Relaxed structures from a DFT study of a free-standing (001) film of 6 cation layers cut from monoclinic (P21/c) HfO2; with 1 HCl taken up on each face per 26 Å² cell

They can include metastable forms, forms that only their symmetry keeps from distorting, and reference structures, such as a clean host or a free molecule. Many lattices were held, and may come from another functional. Learned potentials proposed many of the starting structures, and made any amorphous part.

A film (2 Cl, 2 H, 12 Hf and 24 O atoms), relaxed in r2SCAN+rVV10:
40
Lattice="5.0868 0 0 0 5.1829 0 0 0 31.5" pbc="T T F"
Cl 3.325 4.29 7.005
H 4.056 1.782 7.255
O 4.106 1.638 8.205
O 0.985 4.472 8.995
Hf 2.771 0.182 9.121
Hf 0.052 2.854 9.543
O 1.716 1.788 9.74
O 3.485 3.914 10.414
O 3.988 1.22 10.703
O 0.655 3.327 11.525
Hf 2.471 2.359 11.674
Hf 4.669 4.975 12.086
O 1.354 0.765 12.302
O 3.104 3.84 13.053
O 3.613 1.341 13.272
O 0.27 4.412 14.054
Hf 2.049 0.207 14.25
Hf 4.258 2.805 14.672
O 0.941 1.809 14.878
O 2.691 3.93 15.65
O 3.202 1.248 15.851
O 4.953 3.368 16.623
Hf 1.636 2.372 16.829
Hf 3.845 4.971 17.251
O 0.537 0.765 17.447
O 2.281 3.836 18.229
O 2.79 1.338 18.448
O 4.54 4.413 19.199
Hf 1.225 0.202 19.416
Hf 3.423 2.819 19.827
O 0.152 1.85 19.976
O 1.906 3.958 20.798
O 2.409 1.263 21.087
O 4.178 3.39 21.761
Hf 0.755 2.324 21.959
Hf 3.123 4.996 22.38
O 4.908 0.707 22.506
O 1.788 3.54 23.296
H 1.841 3.393 24.245
Cl 2.566 0.89 24.495

A film (2 Cl, 2 H, 12 Hf and 24 O atoms), relaxed in r2SCAN+rVV10:
40
Lattice="5.0868 0 0 0 5.1829 0 0 0 31.1" pbc="T T F"
Cl 3.349 4.308 6.994
H 4.077 1.801 7.243
O 4.127 1.658 8.194
O 1.009 4.491 8.978
Hf 2.792 0.203 9.11
Hf 0.074 2.876 9.53
O 1.736 1.806 9.732
O 3.506 3.936 10.402
O 4.009 1.242 10.695
O 0.679 3.355 11.509
Hf 2.492 2.381 11.664
Hf 4.689 4.996 12.076
O 1.371 0.794 12.298
O 3.124 3.862 13.043
O 3.632 1.362 13.266
O 0.295 4.424 14.037
Hf 2.069 0.229 14.242
Hf 4.277 2.828 14.665
O 0.95 1.817 14.883
O 2.709 3.949 15.639
O 3.218 1.268 15.849
O 4.98 3.41 16.607
Hf 1.654 2.397 16.825
Hf 3.852 4.988 17.253
O 0.527 0.82 17.479
O 2.296 3.86 18.214
O 2.802 1.36 18.444
O 4.556 4.408 19.204
Hf 1.228 0.231 19.416
Hf 3.442 2.821 19.837
O 0.132 1.832 20.072
O 1.917 3.95 20.766
O 2.383 1.266 21.05
O 4.142 3.38 21.833
Hf 0.781 2.351 22.063
Hf 3.067 5.013 22.338
O 4.842 0.736 22.595
O 1.451 3.956 23.29
H 0.777 4.675 23.347
Cl 2.325 1.431 24.106

A film (2 Cl, 2 H, 12 Hf and 24 O atoms), relaxed in r2SCAN+rVV10:
40
Lattice="5.0868 0 0 0 5.1829 0 0 0 31.1" pbc="T T F"
Cl 3.34 4.289 6.989
H 4.074 1.781 7.241
O 4.125 1.637 8.191
O 1.004 4.471 8.984
Hf 2.791 0.18 9.107
Hf 0.073 2.852 9.529
O 1.738 1.786 9.726
O 3.505 3.912 10.4
O 4.009 1.219 10.69
O 0.677 3.325 11.509
Hf 2.493 2.357 11.66
Hf 4.691 4.972 12.071
O 1.375 0.765 12.29
O 3.127 3.837 13.038
O 3.634 1.337 13.261
O 0.298 4.401 14.031
Hf 2.072 0.204 14.236
Hf 4.281 2.804 14.659
O 0.954 1.793 14.877
O 2.713 3.925 15.631
O 3.221 1.244 15.847
O 4.988 3.392 16.596
Hf 1.66 2.376 16.82
Hf 3.854 4.959 17.249
O 0.524 0.808 17.483
O 2.303 3.835 18.205
O 2.805 1.332 18.445
O 4.568 4.368 19.192
Hf 1.224 0.222 19.411
Hf 3.46 2.784 19.836
O 0.119 1.786 20.099
O 1.903 3.908 20.738
O 2.372 1.239 21.067
O 4.143 3.364 21.833
Hf 0.84 2.447 22.087
Hf 2.964 4.936 22.361
O 4.861 0.708 22.69
H 0.377 0.032 23.109
O 1.479 3.959 23.216
Cl 2.322 1.43 24.111
